Relaxed crystal structures

KScP2O7 (P21/c), relaxed in r2SCAN:
{"group": "P2_1/c", "cell": {"a": 7.455, "b": 10.42, "c": 8.399, "beta": 106.5}, "sites": [["K", "4e", 0.1753, 0.177, 0.0584], ["Sc", "4e", 0.2344, 0.5986, 0.2585], ["P", "4e", 0.1332, 0.5982, 0.8251], ["P", "4e", 0.443, 0.6395, 0.6919], ["O", "4e", 0.0073, 0.0041, 0.2208], ["O", "4e", 0.0777, 0.7307, 0.7506], ["O", "4e", 0.1428, 0.5924, 0.0058], ["O", "4e", 0.325, 0.6112, 0.5166], ["O", "4e", 0.3406, 0.5668, 0.8125], ["O", "4e", 0.3632, 0.0809, 0.7678], ["O", "4e", 0.4547, 0.7193, 0.2401]]}

CsPO3 (P21/c), relaxed in r2SCAN:
{"group": "P2_1/c", "cell": {"a": 6.834, "b": 4.321, "c": 13.814, "beta": 113.68}, "sites": [["Cs", "4e", 0.184, 0.1333, 0.4093], ["P", "4e", 0.3692, 0.5032, 0.6821], ["O", "4e", 0.1682, 0.1394, 0.1787], ["O", "4e", 0.3757, 0.6472, 0.5857], ["O", "4e", 0.4388, 0.748, 0.2779]]}

Y2P4O13 (C2/c), relaxed in r2SCAN:
{"group": "C2/c", "cell": {"a": 12.428, "b": 6.745, "c": 13.225, "beta": 92.13}, "sites": [["Y", "8f", 0.7458, -0.0033, 0.5731], ["P", "8f", 0.985, 0.2431, 0.3575], ["P", "8f", 0.7863, 0.0035, 0.3439], ["O", "4e", 0, 0.346, 0.25], ["O", "8f", 0.7343, 0.1623, 0.4093], ["O", "8f", 0.7947, 0.8239, 0.4139], ["O", "8f", 0.9087, 0.0617, 0.3274], ["O", "8f", 0.0883, 0.1538, 0.3961], ["O", "8f", 0.9273, 0.3884, 0.421], ["O", "8f", 0.736, 0.9706, 0.2411]]}

RbLiP2O6 (Fdd2), relaxed in r2SCAN:
{"group": "Fdd2", "cell": {"a": 18.474, "b": 19.194, "c": 13.001}, "sites": [["Rb", "16b", 0.0034, 0.1294, 0], ["Rb", "16b", 0.12, 0.2735, 0.7664], ["Li", "16b", 0.0226, 0.0908, 0.2735], ["Li", "16b", 0.1022, 0.0116, 0.7971], ["P", "16b", 0.0143, 0.3431, 0.9883], ["P", "16b", 0.0202, 0.3868, 0.2079], ["P", "16b", 0.0808, 0.2479, 0.2477], ["P", "16b", 0.1199, 0.4732, 0.7147], ["O", "16b", 0.0164, 0.304, 0.2285], ["O", "16b", 0.025, 0.3893, 0.8983], ["O", "16b", 0.0348, 0.391, 0.0857], ["O", "16b", 0.0487, 0.1792, 0.2235], ["O", "16b", 0.0512, 0.2743, 0.9937], ["O", "16b", 0.0532, 0.0855, 0.7292], ["O", "16b", 0.057, 0.4319, 0.6778], ["O", "16b", 0.0714, 0.1682, 0.5085], ["O", "16b", 0.0844, 0.4174, 0.2594], ["O", "16b", 0.0875, 0.259, 0.3704], ["O", "16b", 0.1013, 0.0201, 0.9461], ["O", "16b", 0.1086, 0.0296, 0.2916]]}
